Relaxed structures from a DFT study of B at the Σ3 (112)[1-10] symmetric tilt grain boundary in bcc Mo

They can include metastable forms and reference structures, such as a clean host or a free molecule. Learned potentials proposed many of the starting structures, and made any amorphous part.

A slab (119 Mo atoms), relaxed in r2SCAN with the first 18 atoms held:
119
Lattice="8.9117 0 0 4.4559 8.186 0 0 0 37.14" pbc="T T F"
Mo 4.454 2.361 16.59
Mo 8.91 2.361 16.59
Mo 4.454 5.09 16.59
Mo 8.91 5.09 16.59
Mo 4.454 7.818 16.59
Mo 8.91 7.818 16.59
Mo 2.226 0.507 17.919
Mo 6.682 0.507 17.919
Mo 2.226 3.236 17.919
Mo 6.682 3.236 17.919
Mo 6.682 5.965 17.919
Mo 11.138 5.965 17.919
Mo 4.454 2.205 19.281
Mo 8.91 2.205 19.281
Mo 4.454 4.934 19.281
Mo 8.91 4.934 19.281
Mo 4.454 7.662 19.281
Mo 8.91 7.662 19.281
Mo 4.453 0.483 6.51
Mo 8.909 0.482 6.51
Mo 4.453 3.211 6.51
Mo 8.909 3.211 6.51
Mo 4.453 5.94 6.51
Mo 8.909 5.94 6.51
Mo 2.225 1.407 7.585
Mo 6.681 1.407 7.585
Mo 6.681 4.136 7.585
Mo 11.137 4.136 7.585
Mo 6.681 6.864 7.585
Mo 11.137 6.864 7.585
Mo 4.455 2.392 8.878
Mo 8.91 2.392 8.878
Mo 4.455 5.121 8.878
Mo 8.91 5.121 8.878
Mo 4.455 7.849 8.878
Mo 8.91 7.85 8.878
Mo 2.227 0.547 10.157
Mo 6.683 0.547 10.157
Mo 2.227 3.275 10.157
Mo 6.683 3.276 10.157
Mo 6.683 6.004 10.157
Mo 11.139 6.004 10.157
Mo 4.455 1.451 11.485
Mo 8.911 1.45 11.485
Mo 4.455 4.179 11.485
Mo 8.911 4.179 11.485
Mo 4.455 6.908 11.485
Mo 8.911 6.908 11.485
Mo 2.226 2.341 12.752
Mo 6.682 2.341 12.752
Mo 6.682 5.07 12.752
Mo 11.138 5.07 12.751
Mo 6.683 7.799 12.752
Mo 11.138 7.799 12.752
Mo 4.455 0.536 14.034
Mo 8.911 0.536 14.034
Mo 4.455 3.264 14.034
Mo 8.911 3.265 14.034
Mo 4.455 5.993 14.034
Mo 8.911 5.993 14.034
Mo 2.227 1.451 15.31
Mo 6.683 1.451 15.311
Mo 6.683 4.18 15.31
Mo 11.139 4.18 15.311
Mo 6.683 6.908 15.311
Mo 11.139 6.908 15.311
Mo 2.227 1.325 20.534
Mo 6.683 1.324 20.535
Mo 2.226 4.053 20.535
Mo 6.682 4.055 20.533
Mo 6.683 6.784 20.537
Mo 11.138 6.783 20.534
Mo 4.455 0.402 21.829
Mo 8.91 0.401 21.828
Mo 4.454 3.127 21.832
Mo 8.912 3.127 21.832
Mo 4.453 5.856 21.831
Mo 8.912 5.856 21.83
Mo 2.227 2.221 23.11
Mo 6.684 2.231 23.103
Mo 6.683 4.954 23.102
Mo 11.139 4.955 23.107
Mo 6.684 7.681 23.1
Mo 11.139 7.684 23.106
Mo 4.452 1.306 24.401
Mo 8.916 1.306 24.401
Mo 4.451 4.035 24.393
Mo 8.916 4.035 24.393
Mo 4.464 6.77 24.39
Mo 8.904 6.77 24.39
Mo 6.684 0.409 25.648
Mo 2.228 0.419 25.694
Mo 2.228 3.137 25.669
Mo 6.684 3.135 25.662
Mo 6.684 5.862 25.665
Mo 11.139 5.862 25.666
Mo 4.453 2.24 26.993
Mo 8.913 2.241 26.993
Mo 4.446 4.971 26.972
Mo 8.921 4.97 26.972
Mo 4.461 7.696 26.985
Mo 8.906 7.696 26.985
Mo 6.684 1.338 28.249
Mo 11.139 6.828 28.244
Mo 2.226 1.376 28.328
Mo 2.228 4.052 28.296
Mo 6.683 4.074 28.264
Mo 6.684 6.79 28.269
Mo 4.423 0.36 29.523
Mo 8.944 0.362 29.522
Mo 4.492 3.105 29.501
Mo 8.874 3.105 29.503
Mo 4.43 5.825 29.546
Mo 8.936 5.824 29.547
Mo 6.683 2.164 30.605
Mo 6.682 4.924 30.626
Mo 11.14 4.964 30.604
Mo 6.684 7.553 30.611
Mo 11.139 7.655 30.596

A slab (1 B and 119 Mo atoms), relaxed in r2SCAN with the first 18 atoms held:
120
Lattice="8.9117 0 0 4.4559 8.186 0 0 0 37.14" pbc="T T F"
Mo 4.454 2.361 16.59
Mo 8.91 2.361 16.59
Mo 4.454 5.09 16.59
Mo 8.91 5.09 16.59
Mo 4.454 7.818 16.59
Mo 8.91 7.818 16.59
Mo 2.226 0.507 17.919
Mo 6.682 0.507 17.919
Mo 2.226 3.236 17.919
Mo 6.682 3.236 17.919
Mo 6.682 5.965 17.919
Mo 11.138 5.965 17.919
Mo 4.454 2.205 19.281
Mo 8.91 2.205 19.281
Mo 4.454 4.934 19.281
Mo 8.91 4.934 19.281
Mo 4.454 7.663 19.281
Mo 8.91 7.663 19.281
Mo 4.453 0.481 6.512
Mo 8.908 0.481 6.512
Mo 4.453 3.21 6.512
Mo 8.909 3.21 6.513
Mo 4.453 5.939 6.512
Mo 8.909 5.939 6.513
Mo 2.225 1.406 7.587
Mo 6.681 1.406 7.587
Mo 6.681 4.135 7.587
Mo 11.136 4.135 7.587
Mo 6.681 6.863 7.587
Mo 11.136 6.863 7.587
Mo 4.454 2.391 8.88
Mo 8.91 2.391 8.88
Mo 4.454 5.12 8.88
Mo 8.91 5.12 8.88
Mo 4.454 7.849 8.88
Mo 8.91 7.849 8.88
Mo 2.227 0.546 10.159
Mo 6.683 0.546 10.159
Mo 2.227 3.275 10.159
Mo 6.683 3.275 10.159
Mo 6.683 6.003 10.159
Mo 11.139 6.003 10.159
Mo 4.455 1.45 11.486
Mo 8.911 1.45 11.486
Mo 4.455 4.178 11.487
Mo 8.91 4.178 11.487
Mo 4.455 6.907 11.486
Mo 8.91 6.907 11.486
Mo 2.226 2.341 12.753
Mo 6.682 2.341 12.753
Mo 6.682 5.07 12.753
Mo 11.138 5.069 12.752
Mo 6.682 7.798 12.752
Mo 11.138 7.798 12.753
Mo 4.455 0.535 14.035
Mo 8.91 0.536 14.035
Mo 4.455 3.264 14.035
Mo 8.91 3.264 14.035
Mo 4.455 5.993 14.035
Mo 8.91 5.993 14.035
Mo 2.226 1.451 15.311
Mo 6.683 1.451 15.311
Mo 6.682 4.18 15.311
Mo 11.138 4.179 15.311
Mo 6.682 6.909 15.312
Mo 11.138 6.908 15.311
Mo 2.226 1.328 20.531
Mo 6.682 1.326 20.534
Mo 2.226 4.054 20.533
Mo 6.681 4.056 20.532
Mo 6.682 6.786 20.536
Mo 11.137 6.785 20.532
Mo 4.454 0.4 21.83
Mo 8.909 0.4 21.83
Mo 4.453 3.128 21.833
Mo 8.909 3.128 21.832
Mo 4.451 5.856 21.831
Mo 8.911 5.856 21.831
Mo 2.225 2.226 23.108
Mo 6.681 2.229 23.103
Mo 6.681 4.957 23.101
Mo 11.137 4.959 23.1
Mo 6.681 7.683 23.097
Mo 11.137 7.686 23.102
Mo 4.452 1.302 24.398
Mo 8.91 1.302 24.398
Mo 4.451 4.033 24.396
Mo 8.911 4.034 24.396
Mo 4.457 6.767 24.395
Mo 8.906 6.766 24.395
Mo 2.225 3.131 25.647
Mo 2.225 0.411 25.672
Mo 6.681 0.415 25.656
Mo 6.68 3.132 25.661
Mo 6.68 5.866 25.663
Mo 11.136 5.872 25.663
Mo 4.446 2.242 26.994
Mo 8.914 2.242 26.993
Mo 4.454 4.965 26.976
Mo 8.905 4.966 26.975
Mo 4.451 7.694 26.996
Mo 8.909 7.694 26.996
Mo 11.136 4.09 28.208
Mo 2.223 1.342 28.276
Mo 6.679 1.359 28.269
Mo 6.679 4.071 28.258
Mo 6.68 6.779 28.272
Mo 11.135 6.84 28.276
Mo 4.416 0.365 29.544
Mo 8.942 0.366 29.543
Mo 4.432 5.813 29.548
Mo 8.926 5.813 29.549
Mo 4.406 3.094 29.569
Mo 8.95 3.094 29.568
B 2.222 2.658 30.107
Mo 6.68 2.158 30.625
Mo 11.135 4.843 30.591
Mo 6.678 4.879 30.629
Mo 6.679 7.525 30.613
Mo 11.136 7.694 30.619

A slab (1 B and 120 Mo atoms), relaxed in r2SCAN with the first 18 atoms held:
121
Lattice="8.9117 0 0 4.4559 8.186 0 0 0 37.14" pbc="T T F"
Mo 4.454 2.361 16.59
Mo 8.91 2.361 16.59
Mo 4.454 5.09 16.59
Mo 8.91 5.09 16.59
Mo 4.454 7.818 16.59
Mo 8.91 7.818 16.59
Mo 2.226 0.507 17.919
Mo 6.682 0.507 17.919
Mo 2.226 3.236 17.919
Mo 6.682 3.236 17.919
Mo 6.682 5.965 17.919
Mo 11.138 5.965 17.919
Mo 4.454 2.205 19.281
Mo 8.91 2.205 19.281
Mo 4.454 4.934 19.281
Mo 8.91 4.934 19.281
Mo 4.454 7.663 19.281
Mo 8.91 7.663 19.281
Mo 4.452 0.482 6.511
Mo 8.908 0.482 6.511
Mo 4.452 3.211 6.511
Mo 8.908 3.211 6.511
Mo 4.452 5.939 6.511
Mo 8.908 5.939 6.511
Mo 2.225 1.407 7.585
Mo 6.68 1.406 7.585
Mo 6.68 4.135 7.585
Mo 11.136 4.135 7.585
Mo 6.68 6.864 7.586
Mo 11.136 6.864 7.585
Mo 4.454 2.392 8.878
Mo 8.91 2.392 8.879
Mo 4.454 5.12 8.878
Mo 8.91 5.12 8.878
Mo 4.454 7.849 8.878
Mo 8.91 7.849 8.878
Mo 2.227 0.546 10.158
Mo 6.682 0.546 10.158
Mo 2.227 3.275 10.158
Mo 6.682 3.275 10.158
Mo 6.682 6.004 10.158
Mo 11.138 6.004 10.158
Mo 4.455 1.45 11.486
Mo 8.91 1.45 11.486
Mo 4.454 4.179 11.486
Mo 8.91 4.179 11.486
Mo 4.454 6.907 11.486
Mo 8.91 6.907 11.486
Mo 2.226 2.341 12.752
Mo 6.682 2.341 12.752
Mo 6.682 5.069 12.752
Mo 11.138 5.07 12.752
Mo 6.682 7.798 12.752
Mo 11.138 7.798 12.752
Mo 4.454 0.536 14.034
Mo 8.91 0.536 14.034
Mo 4.454 3.264 14.034
Mo 8.91 3.264 14.034
Mo 4.455 5.993 14.034
Mo 8.91 5.993 14.034
Mo 2.227 1.451 15.311
Mo 6.682 1.451 15.311
Mo 6.682 4.179 15.311
Mo 11.139 4.179 15.311
Mo 6.683 6.908 15.311
Mo 11.138 6.908 15.311
Mo 2.227 1.325 20.534
Mo 6.681 1.325 20.534
Mo 2.226 4.055 20.535
Mo 6.682 4.056 20.535
Mo 6.683 6.784 20.533
Mo 11.137 6.783 20.533
Mo 4.454 0.398 21.83
Mo 8.91 0.397 21.828
Mo 4.455 3.126 21.833
Mo 8.91 3.127 21.83
Mo 4.453 5.855 21.828
Mo 8.91 5.857 21.831
Mo 2.225 2.228 23.103
Mo 6.683 2.228 23.103
Mo 6.683 4.955 23.099
Mo 11.138 4.955 23.099
Mo 6.682 7.684 23.105
Mo 11.139 7.685 23.106
Mo 4.455 1.303 24.4
Mo 8.911 1.311 24.393
Mo 4.455 4.031 24.398
Mo 8.911 4.035 24.395
Mo 4.454 6.761 24.394
Mo 8.911 6.765 24.397
Mo 2.227 0.409 25.66
Mo 6.681 0.409 25.66
Mo 2.23 3.139 25.665
Mo 6.681 3.138 25.664
Mo 6.693 5.863 25.668
Mo 11.129 5.863 25.668
Mo 4.455 7.673 26.945
Mo 4.455 2.228 27.001
Mo 8.91 2.238 26.977
Mo 4.454 4.96 26.986
Mo 8.91 4.964 26.988
Mo 8.911 7.702 27.001
Mo 2.222 1.356 28.262
Mo 6.688 1.356 28.262
Mo 2.237 4.081 28.277
Mo 6.672 4.081 28.277
Mo 6.699 6.808 28.261
Mo 11.122 6.807 28.261
Mo 8.91 0.324 29.457
Mo 4.454 5.799 29.543
Mo 4.454 0.389 29.605
Mo 4.454 3.1 29.57
Mo 8.91 3.167 29.574
Mo 8.909 5.877 29.562
Mo 6.662 4.926 30.634
Mo 11.159 4.927 30.636
Mo 2.123 2.157 30.698
Mo 6.785 2.156 30.699
Mo 6.62 7.677 30.658
Mo 11.201 7.674 30.658
B 8.911 1.538 31.232
